Relaxed structures: Pm-3m NbRh3(100) on Fm-3m CaF2(111)

5 cells of NbRh3(100) on 6 of CaF2(111), with [010] along [10-1]; the film is strained by +3.3% and −0.6% in the plane and −1.1% along its normal. The learned potential PET-MAD placed the film on the substrate, for up to three pairs of terminations. DFT then relaxed up to 6 Å on each side of the interface, with the rest of the substrate held and the rest of the film rigid, and the same atoms of each slab alone.

The interface (36 Ca, 72 F, 15 Nb and 45 Rh atoms), relaxed in r2SCAN+rVV10:
168
Lattice="3.8374 0 0 0 19.9395 0 0 0 43.2" pbc="T T F"
F 0.004 0.002 7.127
F 1.923 3.325 7.127
F 0.004 6.649 7.127
F 1.923 9.972 7.127
F 0.004 13.295 7.127
F 1.923 16.618 7.127
Ca 1.921 1.106 7.936
Ca 0.002 4.429 7.936
Ca 1.921 7.752 7.936
Ca 0.002 11.076 7.936
Ca 1.921 14.399 7.936
Ca 0.002 17.722 7.936
F 0.004 2.216 8.726
F 1.923 5.539 8.726
F 0.004 8.862 8.726
F 1.923 12.185 8.726
F 0.004 15.509 8.726
F 1.923 18.832 8.726
F 1.919 1.107 10.268
F 0 4.431 10.268
F 1.919 7.754 10.268
F 0 11.077 10.268
F 1.919 14.4 10.268
F 0 17.724 10.268
Ca 3.834 2.215 11.052
Ca 1.915 5.538 11.052
Ca 3.834 8.861 11.052
Ca 1.915 12.185 11.052
Ca 3.834 15.508 11.052
Ca 1.915 18.831 11.052
F 0 -0.002 11.841
F 1.919 3.322 11.841
F 0 6.645 11.841
F 1.919 9.968 11.841
F 0 13.291 11.841
F 1.919 16.615 11.841
F 0 2.216 13.412
F 1.919 5.539 13.412
F 0 8.862 13.412
F 1.919 12.185 13.412
F 0 15.508 13.412
F 1.919 18.832 13.412
Ca 0 0 14.195
Ca 1.919 3.323 14.195
Ca 0 6.646 14.195
Ca 1.919 9.97 14.195
Ca 0 13.293 14.195
Ca 1.919 16.616 14.195
F 1.919 1.108 14.979
F 0 4.431 14.979
F 1.919 7.754 14.979
F 0 11.077 14.979
F 1.919 14.401 14.979
F 0 17.724 14.979
F 0 0 16.545
F 1.919 3.323 16.545
F 0 6.646 16.545
F 1.919 9.97 16.545
F 0 13.293 16.545
F 1.919 16.616 16.545
Ca 1.919 1.108 17.328
Ca 0 4.431 17.328
Ca 1.919 7.754 17.328
Ca 0 11.077 17.328
Ca 1.919 14.401 17.328
Ca 0 17.724 17.328
F 0 2.216 18.112
F 1.919 5.539 18.112
F 0 8.862 18.112
F 1.919 12.185 18.112
F 0 15.508 18.112
F 1.919 18.832 18.112
F 1.86 1.098 19.64
F 3.814 4.473 19.649
F 1.948 7.763 19.711
F 0.024 11.099 19.728
F 1.948 14.378 19.701
F 0.001 17.698 19.663
Ca 3.759 2.225 20.355
Ca 1.877 18.797 20.425
Ca 1.942 5.545 20.459
Ca 0.031 8.882 20.507
Ca 1.946 12.204 20.539
Ca 0.052 15.511 20.507
F 1.807 3.342 21.137
F 3.757 19.937 21.144
F 0.061 6.623 21.316
F 1.958 9.977 21.325
F 1.996 16.596 21.25
F 0.026 13.343 21.369
F 3.642 2.254 22.579
F 1.725 18.795 22.734
F 2.045 5.385 22.876
F 0.088 8.817 22.86
F 1.932 12.216 22.915
F 0.158 15.719 22.923
Ca 3.681 0.146 23.419
Ca 1.66 3.222 23.477
Ca 0.284 6.633 23.657
Ca 1.863 9.897 23.747
Ca 2.037 16.725 23.701
Ca 0.122 13.28 23.762
F 1.733 1.111 24.137
F 2.267 7.581 24.414
F 3.627 11.069 24.476
F 2.343 14.631 24.542
F 3.493 3.483 24.713
F 3.383 18.343 24.717
Rh 1.123 1.062 26.624
Rh 1.091 5.228 26.704
Nb 2.914 7.216 26.733
Nb 3.098 11.09 26.704
Nb 2.931 14.963 26.726
Rh 1.104 16.961 26.748
Nb 3.095 3.195 26.776
Rh 1.095 9.142 26.776
Rh 1.069 13.059 26.78
Nb 3.045 18.957 26.776
Rh 3.052 1.119 28.5
Rh 1.116 3.115 28.51
Rh 3.015 5.126 28.539
Rh 1.106 19.055 28.533
Rh 1.084 7.128 28.597
Rh 3.007 9.116 28.594
Rh 1.097 11.092 28.6
Rh 3.017 13.068 28.595
Rh 1.087 15.052 28.6
Rh 3.001 17.05 28.564
Rh 1.111 1.123 30.47
Nb 3.023 3.113 30.5
Rh 1.098 5.105 30.485
Nb 3.013 7.107 30.524
Rh 1.093 9.099 30.513
Nb 3.016 11.089 30.528
Rh 1.1 13.077 30.513
Nb 3.012 15.069 30.528
Rh 1.088 17.07 30.495
Nb 3.019 19.065 30.507
Rh 3.017 1.118 32.388
Rh 1.097 3.113 32.378
Rh 3.017 5.106 32.388
Rh 1.097 7.101 32.378
Rh 3.017 9.094 32.388
Rh 1.097 11.089 32.378
Rh 3.017 13.082 32.388
Rh 1.097 15.077 32.378
Rh 3.017 17.07 32.388
Rh 1.097 19.065 32.378
Rh 1.098 1.118 34.297
Nb 3.017 3.114 34.347
Rh 1.098 5.106 34.297
Nb 3.017 7.102 34.347
Rh 1.098 9.094 34.297
Nb 3.017 11.09 34.347
Rh 1.098 13.082 34.297
Nb 3.017 15.078 34.347
Rh 1.098 17.07 34.297
Nb 3.017 19.066 34.347
Rh 3.018 1.119 36.079
Rh 1.1 3.111 36.061
Rh 3.018 5.107 36.079
Rh 1.1 7.098 36.061
Rh 3.018 9.095 36.079
Rh 1.1 11.086 36.061
Rh 3.018 13.083 36.079
Rh 1.1 15.074 36.061
Rh 3.018 17.071 36.079
Rh 1.1 19.062 36.061

The strained slab of Pm-3m NbRh3(100) alone (15 Nb and 45 Rh atoms), relaxed in r2SCAN+rVV10:
60
Lattice="3.8374 0 0 0 19.9395 0 0 0 22.4" pbc="T T F"
Rh 1.094 1.151 6.465
Rh 1.096 5.133 6.466
Rh 1.095 9.119 6.465
Rh 1.094 13.111 6.465
Rh 1.095 17.104 6.465
Nb 3.014 3.13 6.633
Nb 3.013 7.121 6.633
Nb 3.014 11.108 6.634
Nb 3.014 15.093 6.634
Nb 3.014 19.08 6.633
Rh 3.014 1.141 8.338
Rh 3.014 5.129 8.338
Rh 3.014 9.117 8.338
Rh 3.014 13.104 8.338
Rh 3.014 17.092 8.338
Rh 1.095 3.137 8.357
Rh 1.095 7.124 8.356
Rh 1.095 11.112 8.355
Rh 1.095 15.101 8.355
Rh 1.095 19.089 8.356
Rh 1.095 1.141 10.289
Nb 3.014 3.135 10.334
Rh 1.095 5.129 10.289
Nb 3.014 7.122 10.334
Rh 1.095 9.117 10.288
Nb 3.014 11.111 10.334
Rh 1.095 13.105 10.288
Nb 3.014 15.099 10.334
Rh 1.095 17.093 10.288
Nb 3.014 19.087 10.334
Rh 3.014 1.141 12.184
Rh 1.094 3.136 12.174
Rh 3.014 5.129 12.184
Rh 1.094 7.123 12.174
Rh 3.014 9.117 12.184
Rh 1.094 11.111 12.174
Rh 3.014 13.104 12.184
Rh 1.094 15.099 12.174
Rh 3.014 17.092 12.184
Rh 1.094 19.087 12.174
Rh 1.095 1.141 14.093
Nb 3.015 3.137 14.143
Rh 1.095 5.129 14.093
Nb 3.015 7.125 14.143
Rh 1.095 9.117 14.093
Nb 3.015 11.112 14.143
Rh 1.095 13.104 14.093
Nb 3.015 15.1 14.143
Rh 1.095 17.092 14.093
Nb 3.015 19.088 14.143
Rh 3.015 1.142 15.875
Rh 1.097 3.133 15.857
Rh 3.015 5.13 15.875
Rh 1.097 7.121 15.857
Rh 3.015 9.118 15.875
Rh 1.097 11.109 15.857
Rh 3.015 13.105 15.875
Rh 1.097 15.097 15.857
Rh 3.015 17.093 15.875
Rh 1.097 19.084 15.857

The interface (36 Ca, 72 F, 15 Nb and 45 Rh atoms), relaxed in r2SCAN+rVV10:
168
Lattice="3.8374 0 0 0 19.9395 0 0 0 43.2" pbc="T T F"
F 0.004 0.002 7.141
F 1.923 3.325 7.141
F 0.004 6.649 7.141
F 1.923 9.972 7.141
F 0.004 13.295 7.141
F 1.923 16.618 7.141
Ca 1.921 1.106 7.95
Ca 0.002 4.429 7.95
Ca 1.921 7.752 7.95
Ca 0.002 11.076 7.95
Ca 1.921 14.399 7.95
Ca 0.002 17.722 7.95
F 0.004 2.216 8.741
F 1.923 5.539 8.741
F 0.004 8.862 8.741
F 1.923 12.185 8.741
F 0.004 15.509 8.741
F 1.923 18.832 8.741
F 1.919 1.107 10.283
F 0 4.431 10.283
F 1.919 7.754 10.283
F 0 11.077 10.283
F 1.919 14.4 10.283
F 0 17.724 10.283
Ca 3.834 2.215 11.067
Ca 1.915 5.538 11.067
Ca 3.834 8.861 11.067
Ca 1.915 12.185 11.067
Ca 3.834 15.508 11.067
Ca 1.915 18.831 11.067
F 0 -0.002 11.855
F 1.919 3.322 11.855
F 0 6.645 11.855
F 1.919 9.968 11.855
F 0 13.291 11.855
F 1.919 16.615 11.855
F 0 2.216 13.427
F 1.919 5.539 13.427
F 0 8.862 13.427
F 1.919 12.185 13.427
F 0 15.508 13.427
F 1.919 18.832 13.427
Ca 0 0 14.21
Ca 1.919 3.323 14.21
Ca 0 6.646 14.21
Ca 1.919 9.97 14.21
Ca 0 13.293 14.21
Ca 1.919 16.616 14.21
F 1.919 1.108 14.993
F 0 4.431 14.993
F 1.919 7.754 14.993
F 0 11.077 14.993
F 1.919 14.401 14.993
F 0 17.724 14.993
F 0 0 16.56
F 1.919 3.323 16.56
F 0 6.646 16.56
F 1.919 9.97 16.56
F 0 13.293 16.56
F 1.919 16.616 16.56
Ca 1.919 1.108 17.343
Ca 0 4.431 17.343
Ca 1.919 7.754 17.343
Ca 0 11.077 17.343
Ca 1.919 14.401 17.343
Ca 0 17.724 17.343
F 0 2.216 18.126
F 1.919 5.539 18.126
F 0 8.862 18.126
F 1.919 12.185 18.126
F 0 15.508 18.126
F 1.919 18.832 18.126
F 1.918 1.11 19.694
F 3.836 4.427 19.691
F 1.918 7.754 19.685
F 0 11.083 19.695
F 1.919 14.396 19.693
F 0 17.725 19.688
Ca 3.836 2.214 20.474
Ca 1.917 5.54 20.469
Ca 3.837 8.86 20.462
Ca 1.919 12.188 20.479
Ca 0 15.509 20.474
Ca 1.918 18.83 20.471
F 3.836 6.649 21.244
F 1.919 9.964 21.247
F 1.919 16.618 21.246
F 1.917 3.327 21.263
F 0.001 13.296 21.277
F 0 19.935 21.257
F 3.835 2.197 22.808
F 1.915 5.57 22.8
F 0.001 8.858 22.796
F 1.92 12.151 22.82
F 0 15.547 22.805
F 1.919 18.823 22.812
Ca 0 0.007 23.596
Ca 1.915 3.333 23.591
Ca 3.835 6.643 23.587
Ca 1.92 9.961 23.574
Ca 0.001 13.297 23.619
Ca 1.918 16.607 23.589
F 3.831 4.426 24.292
F 1.918 14.397 24.275
F 1.918 1.09 24.353
F 1.919 7.783 24.364
F 0.002 11.028 24.378
F 0.002 17.767 24.401
Rh 1.957 0.514 26.664
Rh 0.037 2.464 26.745
Rh 1.956 8.386 26.669
Rh 0.034 10.439 26.663
Rh 1.954 12.457 26.722
Rh 0.035 18.417 26.67
Rh 1.954 4.47 26.751
Rh 0.036 6.448 26.795
Rh 0.036 14.433 26.765
Rh 1.954 16.406 26.767
Nb 1.952 10.431 28.389
Nb 1.952 18.445 28.402
Rh 0.033 0.433 28.521
Nb 1.954 2.445 28.454
Rh 0.038 4.446 28.546
Nb 1.955 6.474 28.494
Rh 0.034 8.497 28.524
Rh 0.035 12.422 28.544
Nb 1.954 14.412 28.468
Rh 0.037 16.436 28.556
Rh 1.954 0.467 30.447
Rh 0.035 2.459 30.446
Rh 1.955 4.457 30.444
Rh 0.035 6.458 30.447
Rh 1.954 8.454 30.447
Rh 0.035 10.442 30.447
Rh 1.954 12.43 30.444
Rh 1.955 16.426 30.447
Rh 0.035 14.428 30.455
Rh 0.035 18.418 30.451
Rh 0.037 0.471 32.334
Nb 1.953 2.466 32.29
Rh 0.037 4.459 32.334
Nb 1.953 6.454 32.29
Rh 0.037 8.447 32.334
Nb 1.953 10.442 32.29
Rh 0.037 12.435 32.334
Nb 1.953 14.43 32.29
Rh 0.037 16.422 32.334
Nb 1.953 18.418 32.29
Rh 1.954 0.47 34.266
Rh 0.034 2.466 34.261
Rh 1.954 4.458 34.266
Rh 0.034 6.454 34.261
Rh 1.954 8.446 34.266
Rh 0.034 10.442 34.261
Rh 1.954 12.433 34.266
Rh 0.034 14.43 34.261
Rh 1.954 16.421 34.266
Rh 0.034 18.418 34.261
Nb 1.956 2.466 36.026
Nb 1.956 6.454 36.026
Nb 1.956 10.441 36.026
Nb 1.956 14.429 36.026
Nb 1.956 18.417 36.026
Rh 0.036 0.471 36.103
Rh 0.036 4.459 36.103
Rh 0.036 8.447 36.103
Rh 0.036 12.435 36.103
Rh 0.036 16.423 36.103

The strained slab of Pm-3m NbRh3(100) alone (15 Nb and 45 Rh atoms), relaxed in r2SCAN+rVV10:
60
Lattice="3.8374 0 0 0 19.9395 0 0 0 22.4" pbc="T T F"
Rh 1.953 0.474 6.489
Rh 0.034 2.468 6.502
Rh 1.953 4.462 6.489
Rh 0.034 6.456 6.502
Rh 1.953 8.45 6.489
Rh 0.034 10.443 6.502
Rh 1.953 12.438 6.489
Rh 0.034 14.431 6.502
Rh 1.953 16.425 6.489
Rh 0.034 18.419 6.502
Nb 1.953 2.468 8.205
Nb 1.953 6.456 8.205
Nb 1.953 10.443 8.205
Nb 1.953 14.431 8.205
Nb 1.953 18.419 8.205
Rh 0.034 0.474 8.309
Rh 0.034 4.462 8.309
Rh 0.034 8.45 8.309
Rh 0.034 12.438 8.309
Rh 0.034 16.425 8.309
Rh 1.953 0.474 10.217
Rh 0.034 2.468 10.219
Rh 1.953 4.462 10.217
Rh 0.034 6.455 10.219
Rh 1.953 8.45 10.217
Rh 0.034 10.443 10.219
Rh 1.953 12.437 10.217
Rh 0.034 14.431 10.219
Rh 1.953 16.425 10.217
Rh 0.034 18.419 10.219
Rh 0.035 0.473 12.105
Nb 1.952 2.468 12.061
Rh 0.035 4.461 12.105
Nb 1.952 6.456 12.061
Rh 0.035 8.449 12.105
Nb 1.952 10.444 12.061
Rh 0.035 12.437 12.105
Nb 1.952 14.432 12.061
Rh 0.035 16.425 12.105
Nb 1.952 18.42 12.061
Rh 1.953 0.472 14.037
Rh 0.033 2.468 14.031
Rh 1.953 4.46 14.037
Rh 0.033 6.456 14.031
Rh 1.953 8.448 14.037
Rh 0.033 10.444 14.031
Rh 1.953 12.436 14.037
Rh 0.033 14.432 14.031
Rh 1.953 16.424 14.037
Rh 0.033 18.42 14.031
Nb 1.955 2.468 15.796
Nb 1.955 6.456 15.796
Nb 1.955 10.444 15.796
Nb 1.955 14.432 15.796
Nb 1.955 18.42 15.796
Rh 0.035 0.473 15.873
Rh 0.035 4.461 15.873
Rh 0.035 8.449 15.873
Rh 0.035 12.437 15.873
Rh 0.035 16.425 15.873
